Relaxed structures: amorphous Sb17Ge6Se77

A learned potential made each cell by melting and quenching, and DFT then relaxed it at 0 K.

A cell of the glass, with its volume free (Ge6Sb16Se75), relaxed in r2SCAN+rVV10:
97
Lattice="14.2934 0 0 0 14.2934 0 0 0 14.2934" pbc="T T T"
Se 8.653 1.061 0.32
Se 3.084 2.627 0.516
Se 12.385 0.973 0.648
Se 4.083 8.177 0.887
Se 3.825 4.8 0.968
Se 2.718 12.618 1.033
Se 4.931 1.225 1.061
Ge 9.661 5.796 1.239
Ge 10.486 14.023 1.258
Se 11.669 8.865 1.399
Se 7.1 11.958 1.456
Se 13.823 11.679 1.757
Se 0.363 7.094 1.854
Se 10.034 10.492 1.882
Se 11.382 4.282 1.976
Sb 1.917 9.195 2.177
Se 7.197 3.179 2.685
Se 2.831 14.13 2.86
Se 8.511 6.669 3.094
Se 6.781 13.556 3.183
Sb 2.719 5.138 3.324
Se 1.346 2.953 3.419
Se 10.297 13.753 3.54
Sb 12.169 11.786 3.795
Se 5.481 8.147 4.051
Sb 5.003 11.904 4.054
Se 5.587 2.325 4.16
Ge 8.518 4.515 4.179
Se 10.801 3.875 4.268
Se 13.708 14.061 4.287
Se 3.27 8.808 4.528
Se 6.86 10.075 4.45
Se 1.592 13.191 4.659
Se 0.183 10.018 4.764
Se 4.636 4.318 4.98
Se 13.084 8.137 5.139
Se 10.873 8.937 5.353
Se 0.445 3.724 5.503
Se 4.839 13.274 6.324
Se 7.814 4.7 6.404
Se 13.207 0.629 6.513
Se 8.486 11.959 6.728
Sb 1.485 7.171 6.964
Se 4.082 6.685 7.145
Sb 10.04 6.025 7.18
Sb 2.362 3.631 7.392
Se 9.036 14.168 7.402
Sb 2.903 10.735 7.718
Ge 6.282 11.943 7.686
Se 12.237 13.134 7.683
Sb 10.779 9.639 7.929
Se 5.369 9.795 7.932
Se 8.636 8.117 8.006
Se 10.628 2.785 8.13
Se 13.932 11.536 8.25
Se 5.685 2.192 8.279
Se 0.571 5.236 8.469
Se 12.417 7.603 8.47
Se 1.812 1.461 8.784
Se 12.838 2.534 8.827
Se 1.609 8.85 8.943
Se 3.944 5.64 9.297
Se 9.917 4.647 9.406
Sb 6.12 4.292 9.77
Se 6.458 12.982 9.826
Ge 8.72 13.782 9.777
Se 3.132 12.033 9.99
Sb 4.085 1.284 10.112
Sb 0.649 12.585 10.435
Se 11.745 7.325 10.742
Se 10.284 12.5 10.845
Se 12.849 1.342 10.913
Se 8.457 1.645 10.916
Sb 8.455 9.627 10.926
Se 8.018 6.992 10.96
Se 11.106 9.552 11.205
Se 4.668 8.307 11.325
Se 4.42 3.497 11.565
Se 0.474 2.556 11.673
Se 0.023 10.396 11.854
Se 5.462 10.363 12.139
Se 1.689 6.307 12.337
Se 10.067 1.535 12.583
Se 6.969 6.257 12.961
Ge 3.057 8.082 13.038
Se 5.225 0.182 13.217
Se 7.439 9.859 13.359
Se 1.794 10.12 13.379
Se 12.644 5.062 13.464
Sb 7.447 13.184 13.461
Sb 13.98 7.348 13.579
Se 1.583 13.896 13.714
Se 14.247 3.39 13.801
Se 8.447 4.628 13.82
Sb 13.339 13.046 13.877
Se 10.436 7.58 14.156
Se 10.369 11.918 14.282

A cell of the glass, with its volume free (Ge6Sb18Se79), relaxed in r2SCAN+rVV10:
103
Lattice="14.5926 0 0 0 14.5926 0 0 0 14.5926" pbc="T T T"
Se 4.781 6.413 0.015
Se 5.934 14.374 0.119
Se 13.152 5.727 0.155
Sb 0.316 10.485 0.528
Se 2.33 4.102 0.557
Se 6.865 12.192 0.615
Se 4.32 10.16 1
Se 0.468 2.711 1.139
Se 12.003 13.922 1.109
Se 4.296 3.062 1.215
Se 13.294 7.704 1.399
Se 8.708 1.077 1.803
Se 0.657 12.823 1.751
Se 13.688 4.32 2.095
Sb 10.74 8.379 2.07
Sb 9.751 13.24 2.222
Se 7.087 7.601 2.284
Se 2.642 9.473 2.524
Se 8.904 5.593 2.626
Se 11.89 10.671 2.614
Se 12.763 0.834 2.732
Se 8.157 9.533 2.754
Sb 10.541 2.352 3.067
Se 3.982 13.227 3.137
Se 4.933 4.348 3.156
Sb 1.909 11.748 3.736
Se 2.541 1.983 3.941
Sb 1.802 4.481 4.194
Se 5.801 12.334 4.386
Se 9.791 5.432 4.724
Se 5.337 2.662 4.838
Se 11.98 6.562 4.783
Se 11.687 10.255 5.002
Se 9.837 1.043 5.166
Se 6.231 6.407 5.203
Se 12.558 0.003 5.265
Se 4.942 8.366 5.27
Se 1.029 8.534 5.375
Se 14.203 3.404 5.453
Se 0.257 13.991 5.697
Ge 1.132 1.61 5.804
Se 6.66 13.956 5.801
Se 7.326 3.422 5.893
Se 10.367 11.935 5.899
Ge 2.966 7.457 6.299
Se 2.948 5.098 6.501
Sb 8.776 8.394 6.586
Se 8.363 10.928 6.804
Se 2.827 11.833 6.821
Se 12.083 6.494 7.116
Sb 10.972 2.431 7.265
Ge 1.483 9.95 7.297
Se 2.761 1.729 7.525
Sb 6.313 5.214 7.557
Se 12.202 0.157 7.882
Se 5.488 13.909 7.863
Se 10.996 8.402 8.056
Se 13.872 10.264 8.102
Se 8.796 5.279 8.369
Se 6.821 8.334 8.366
Sb 4.929 11.418 8.419
Se 2.838 8.378 8.51
Se 8.938 1.596 8.673
Se 0.689 4.968 9.017
Sb 10.009 13.865 9.194
Se 1.501 0.817 9.287
Se 12.6 2.818 9.718
Sb 8.484 7.31 10.125
Se 14.116 11.526 10.058
Se 13.265 5.073 10.225
Se 5.544 2.474 10.317
Se 3.42 12.406 10.268
Se 2.455 4.581 10.543
Se 6.784 0.523 10.87
Se 7.049 11.948 10.959
Ge 1.982 2.312 11.099
Se 10.292 10.459 11.056
Sb 7.641 3.89 11.165
Se 6.473 6.19 11.413
Sb 0.835 9.57 11.366
Se 11.204 14.284 11.427
Sb 10.645 2.295 11.459
Se 10.439 5.34 11.711
Se 4.824 9.202 11.942
Se 8.091 9.986 11.859
Se 13.24 8.153 11.975
Se 0.012 2.322 12.401
Sb 4.766 11.794 12.398
Se 3.675 1.335 12.522
Se 0.31 0.027 12.855
Ge 11.62 9.587 12.882
Se 1.453 11.513 13.008
Sb 7.937 0.751 13.313
Se 7.386 3.257 13.743
Se 1.57 7.869 13.749
Se 11.613 2.507 13.89
Ge 3.781 8.489 13.956
Se 10.05 8.25 14.124
Se 12.452 11.393 14.098
Se 2.258 0.267 14.157
Sb 10.429 4.803 14.171
Se 7.013 7.064 14.455
Se 9.111 12.234 14.515

A cell of the glass, with its volume free (Ge6Sb16Se75), relaxed in r2SCAN+rVV10:
97
Lattice="14.3004 0 0 0 14.3004 0 0 0 14.3004" pbc="T T T"
Sb 2.441 7.816 0.142
Se 13.903 7.855 0.09
Se 0.736 11.233 0.133
Se 1.782 5.241 0.34
Se 8.913 8.209 0.487
Se 7.641 5.037 0.678
Sb 7.325 10.209 0.732
Ge 7.056 2.719 0.813
Se 2.698 10.448 1.014
Se 4.912 7.142 1.145
Se 9.068 1.508 1.346
Sb 11.101 9.405 1.669
Se 12.549 12.743 1.92
Se 5.483 9.082 2.31
Se 4.925 12.851 2.433
Se 1.789 1.251 2.456
Se 5.351 2.5 2.463
Se 11.199 5.514 2.513
Se 13.53 4.308 3.185
Se 13.199 10.829 3.157
Ge 6.083 0.42 3.425
Se 8.443 0.546 3.411
Se 12.544 2.2 3.411
Se 9.391 10.552 3.388
Se 1.759 3.427 3.49
Se 11.846 7.52 3.523
Se 9.651 4.572 4.114
Se 0.952 14.153 4.158
Sb 8.65 8.162 4.306
Se 4.185 11.782 4.461
Se 11.286 13.694 4.486
Se 1.574 6.46 4.6
Se 2.808 8.447 4.937
Sb 11.545 11.28 5.525
Se 6.768 3.305 5.65
Se 6.223 12.021 5.624
Se 2.611 0.41 5.723
Ge 12.213 2.549 5.75
Se 6.109 0.113 5.806
Ge 1.944 2.676 5.817
Se 6.679 9.038 5.832
Se 10.925 4.568 6.056
Se 5.106 4.9 6.172
Se 13.777 9.09 6.227
Se 10.032 8.087 6.528
Se 11.045 0.623 6.611
Se 13.813 12.403 6.563
Sb 0.094 6.654 6.782
Se 3.837 7.841 6.913
Se 14.196 3.147 6.987
Se 9.175 11.803 7.226
Se 2.785 11.462 7.288
Se 3.415 3.78 7.365
Ge 8.409 9.6 7.408
Se 8.237 3.001 7.495
Sb 0.5 10.549 8.135
Se 1.982 7.544 8.396
Sb 13.141 0.354 8.54
Se 4.198 10.642 9.028
Se 6.981 1.834 9.119
Se 11.435 2.266 9.14
Se 11.57 6.848 9.239
Se 5.637 12.396 9.449
Se 11.697 9.29 9.484
Se 6.053 7.73 9.636
Se 7.784 9.366 9.688
Se 8.818 5.198 9.806
Se 12.142 12.817 10.046
Se 4.812 5.013 10.149
Sb 9.806 13.974 10.096
Se 0.96 1.082 10.535
Se 4.439 14.065 10.635
Se 1.347 4.824 10.843
Sb 6.978 3.745 10.894
Sb 13.709 3.159 11.32
Se 12.506 6.149 11.279
Sb 3.336 3.348 11.531
Se 8.863 11.919 11.49
Se 8.855 6.501 11.811
Se 11.472 9.588 11.776
Sb 13.793 8.398 11.898
Se 3.002 8.052 11.963
Se 1.073 11.834 12.112
Se 9.953 0.994 12.348
Sb 5.589 7.429 12.264
Ge 0.875 14.172 12.606
Se 6.168 9.937 12.743
Sb 4.193 12.771 12.869
Se 6.276 1.732 13.061
Se 9.493 4.968 13.492
Sb 9.317 13.175 13.688
Se 2.803 0.476 13.821
Se 13.263 0.657 13.766
Se 14.218 2.824 13.896
Se 3.798 4.283 14.014
Se 11.793 11.872 14.092
Se 6.253 13.886 14.164

A cell of the glass, with its volume free (Ge6Sb18Se79), relaxed in r2SCAN+rVV10:
103
Lattice="14.6231 0 0 0 14.6231 0 0 0 14.6231" pbc="T T T"
Se 2.901 0.191 0.116
Se 4.376 11.317 0.148
Se 7.185 4.944 0.219
Se 11.317 4.736 0.446
Sb 1.7 7.856 0.444
Ge 4.885 5.553 0.469
Se 11.15 12.338 0.462
Se 6.551 12.164 0.726
Se 13.118 0.628 0.887
Se 5.461 1.483 1.13
Se 1.939 3.782 1.31
Se 0.554 12.274 1.337
Se 12.204 6.737 1.529
Se 6.982 3.3 1.916
Se 6.21 14.004 2.174
Sb 2.79 13.296 2.266
Se 9.476 9.464 2.36
Se 12.891 9.954 2.372
Sb 9.614 0.84 2.455
Se 11.977 1.961 2.469
Se 4.19 6.287 2.62
Se 2.439 9.185 2.598
Se 10.285 12.918 2.567
Ge 0.519 10.516 2.923
Se 8.458 7.391 2.967
Sb 13.883 5.558 3.269
Se 5.666 9.579 3.431
Se 1.587 0.594 3.612
Sb 11.895 8.562 4.324
Se 5.218 5.089 4.389
Sb 14.275 13.643 4.367
Se 6.059 1.525 4.656
Se 4.187 2.917 4.736
Se 14.372 7.701 4.721
Se 7.092 8.131 4.688
Se 5.201 11.307 4.88
Se 12.055 4.979 5.042
Se 0.996 11.491 5.042
Se 7.2 12.62 5.122
Se 1.386 4.461 5.494
Sb 13.14 2.2 5.817
Sb 9.164 3.241 5.791
Se 11.821 10.695 5.958
Se 10.724 1.209 6.145
Se 3.035 8.275 6.251
Sb 3.459 5.721 6.563
Se 3.414 13.617 6.632
Se 7.155 1.798 6.72
Se 14.213 14.577 6.802
Sb 13.922 5.682 6.993
Se 6.41 5.824 7.285
Sb 8.98 6.707 7.436
Se 7.138 12.782 7.44
Se 4.152 0.662 8.038
Se 9.82 4.324 8.05
Ge 12.411 9.603 7.956
Se 11.798 7.332 8.133
Se 13.348 3.309 8.158
Se 0.118 9.74 8.229
Se 2.928 11.803 8.216
Sb 2.018 2.186 8.26
Se 8.347 10.949 8.285
Se 3.519 8.196 8.562
Se 5.671 9.238 8.593
Sb 10.336 12.605 8.641
Sb 6.165 4.205 9.312
Se 3.5 4.06 9.385
Se 0.788 6.291 9.632
Se 8.884 1.258 9.694
Se 13.524 13.512 9.671
Se 8.963 7.649 9.849
Se 11.456 10.629 9.96
Se 4.369 12.094 9.968
Ge 6.692 7.971 10.347
Sb 14.525 8.566 10.546
Se 1.416 1.957 10.85
Se 9.306 13.745 10.756
Sb 13.857 4.525 11.037
Se 5.579 0.818 11.144
Se 5.558 6.06 11.111
Ge 14.065 0.708 11.187
Se 11.74 6.137 11.257
Se 8.844 2.7 11.437
Se 2.227 9.262 11.439
Se 2.666 13.021 11.438
Se 13.287 12.127 11.63
Se 12.283 2.17 11.815
Se 6.716 9.61 12.123
Se 6.428 2.659 12.206
Se 6.248 13.756 12.701
Se 14.553 13.809 12.991
Se 10.343 5.504 13.123
Ge 4.019 13.222 13.345
Se 14.535 5.482 13.383
Sb 11.463 0.157 13.504
Se 1.452 10.015 13.546
Se 9.428 11.481 13.688
Se 4.063 7.479 13.978
Se 7.255 8.402 14.07
Sb 9.808 8.982 14.385
Se 9.29 1.115 14.539
Se 3.775 3.539 14.451
Se 0.106 3.435 14.562

A cell of the glass, with its volume free (Ge6Sb16Se75), relaxed in r2SCAN+rVV10:
97
Lattice="14.4053 0 0 0 14.4053 0 0 0 14.4053" pbc="T T T"
Se 11.828 0.575 0.029
Se 2.884 3.312 0.103
Se 6.296 4.73 0.098
Se 0.448 9.209 0.37
Se 5.919 0.258 1.001
Se 0.525 12.017 1.484
Se 11.964 11.754 1.566
Sb 9.855 14.238 1.638
Se 2.837 11.52 1.698
Se 8.817 2.301 1.751
Se 8.208 10.972 2.011
Ge 12.951 0.915 2.06
Se 2.236 4.211 2.165
Ge 7.164 8.887 2.165
Se 0.709 14.352 2.243
Se 5.853 4.261 2.384
Se 4.03 5.755 2.501
Se 13.554 3.153 2.576
Se 13.375 6.536 2.754
Se 11.082 6.303 2.859
Se 4.916 9.022 2.951
Sb 5.774 12.818 2.951
Se 1.748 8.162 3.379
Se 11.345 0.364 3.721
Se 8.065 7.391 3.707
Se 10.978 8.744 3.669
Se 13.421 8.7 3.692
Se 11.572 11.252 3.848
Se 3.679 13.802 4.378
Se 7.773 13.766 4.373
Sb 0.776 2.287 4.487
Sb 5.527 7.392 4.884
Sb 8.65 11.286 4.894
Se 4.539 3.744 5.33
Sb 2.782 10.61 5.251
Se 2.558 7.961 5.571
Se 0.312 11.424 5.64
Se 1.044 4.642 5.651
Se 12.186 5.534 5.799
Se 6.159 11.183 5.782
Se 9.873 5.317 6.001
Se 13.425 1.63 6.318
Se 6.686 3.583 6.251
Se 4.577 0.166 6.431
Se 3.455 2.155 6.768
Se 9.674 2.164 6.841
Se 6.111 9.099 6.824
Se 9.023 7.381 6.856
Se 11.644 11.33 7.123
Se 9.625 14.286 7.479
Se 9.369 11.207 7.604
Sb 0.164 3.407 7.778
Sb 12.477 8.904 7.764
Se 3.288 11.315 7.805
Se 6.565 5.267 7.881
Ge 0.938 11.541 7.925
Se 12.752 5.306 8.101
Se 0.156 13.626 8.812
Se 6.453 12.899 8.915
Sb 9.889 3.377 9.102
Se 9.35 7.148 9.18
Se 0.134 9.684 9.169
Se 5.057 4.175 9.384
Ge 8.314 14.287 9.481
Se 3.665 8.109 9.648
Se 10.94 8.779 9.875
Se 11.846 1.927 10.094
Se 7.852 2.067 10.193
Se 5.584 9.221 10.507
Sb 4.931 11.778 10.76
Sb 12.817 4.152 11.031
Se 2.108 4.849 11.028
Se 0.82 13.501 11.072
Se 8.604 10.86 11.21
Se 5.896 5.307 11.263
Se 9.719 13.407 11.337
Se 2.132 1.013 11.38
Ge 3.806 6.47 11.38
Se 4.453 0.553 11.817
Se 14.148 7.46 11.758
Se 10.564 5.162 11.918
Se 12.426 11.041 12.332
Sb 1.756 9.11 12.476
Se 6.842 11.363 12.563
Se 13.82 3.134 13.14
Se 8.299 13.997 13.068
Ge 13.015 8.949 13.244
Sb 1.17 5.056 13.488
Se 3.496 7.472 13.515
Sb 8.008 2.461 13.699
Se 10.229 3.794 13.839
Se 3.732 11.649 13.881
Sb 10.363 10.761 14.036
Se 10.997 8.237 14.192
Sb 3.642 14.28 14.223
Se 7.174 8.256 14.258
Se 8.196 6.165 14.371

A cell of the glass, with its volume free (Ge6Sb18Se79), relaxed in r2SCAN+rVV10:
103
Lattice="14.723 0 0 0 14.723 0 0 0 14.723" pbc="T T T"
Ge 10.668 1.579 0.126
Se 10.182 9.042 0.304
Sb 4.292 9.073 0.305
Se 1.571 3.098 0.71
Se 0.512 5.259 0.723
Sb 12.858 10.906 0.68
Se 0.782 11.109 0.669
Se 12.714 13.455 1.129
Se 11.142 4.996 1.178
Se 6.527 9.977 1.232
Se 8.87 12.847 1.346
Se 5.146 12.881 1.665
Se 3.975 0.287 1.791
Ge 9.155 6.094 1.832
Se 4.586 6.909 1.767
Sb 6.541 3.561 2.3
Se 9.621 8.371 2.449
Ge 10.76 13.787 2.418
Se 10.483 1.419 2.5
Se 0.054 0.767 2.644
Se 1.062 12.006 2.829
Se 1.708 2.48 2.936
Sb 13.566 7.295 3.046
Sb 7.139 13.752 3.023
Se 1.355 8.003 3.069
Se 4.274 4.307 3.265
Se 8.11 5.1 3.723
Sb 5.837 8.097 3.718
Se 4.096 10.075 3.892
Se 12.96 9.631 4.085
Ge 0.582 10.015 4.051
Se 5.322 2.332 4.226
Se 9.564 11.13 4.244
Se 13.594 0.679 4.636
Se 10.966 12.983 4.664
Se 7.395 11.766 4.825
Se 13.63 5.68 5.09
Se 4.569 6.51 5.434
Se 4.016 13.296 5.502
Se 9.806 8.206 5.919
Se 14.671 13.676 5.868
Ge 3.597 9.958 6.187
Sb 1.085 6.445 6.275
Se 1.208 10.263 6.363
Se 10.939 3.279 6.531
Se 3.311 0.496 6.586
Se 7.144 0.983 6.562
Se 11.12 0.993 6.881
Se 10.724 10.245 7.039
Se 10.811 6.538 7.105
Se 6.909 3.238 7.163
Se 4.61 8.088 7.231
Se 4.665 11.82 7.259
Se 1.207 4.141 7.541
Se 1.194 14.7 7.546
Se 3.562 3.972 7.586
Sb 8.614 12.758 7.98
Se 14.668 7.809 8.309
Sb 9.156 3.381 8.533
Se 6.678 14.466 8.575
Se 12.745 0.73 8.66
Se 9.164 5.961 8.759
Se 11.497 9.417 9.019
Se 12.192 13.214 8.964
Se 7.578 10.668 9.136
Se 4.366 5.245 9.407
Se 14.01 5.942 9.569
Se 1.985 9.929 9.644
Se 10.109 13.403 10.081
Sb 5.495 3.187 10.517
Sb 2.676 12.759 10.523
Se 14.487 2.794 10.666
Se 3.219 0.653 10.82
Sb 9.569 10.291 10.846
Se 12.373 7.004 10.955
Se 7.685 4.39 11.102
Sb 13.967 10.93 11.123
Se 11.029 3.201 11.251
Se 8.833 7.9 11.509
Sb 6.415 12.82 11.54
Se 2.367 9.056 11.713
Sb 8.793 1.813 11.843
Se 1.689 3.34 11.892
Se 1.527 5.736 11.959
Se 0.557 13.004 11.989
Sb 12.704 1.331 12.051
Se 4.19 11.853 12.421
Se 0.223 9.105 12.726
Se 5.356 8.175 12.842
Ge 4.272 0.985 12.944
Se 12.055 11.154 12.87
Se 4.657 3.333 13.06
Se 12.901 6.15 13.068
Se 7.995 11.516 13.082
Se 6.463 0.119 13.286
Sb 10.434 5.244 13.326
Se 10.254 14.581 13.29
Sb 7.739 8.751 13.795
Se 8.808 2.967 14.204
Se 2.161 6.295 14.158
Se 12.862 2.373 14.433
Se 2.731 0.084 14.543
Se 7.706 6.164 14.688
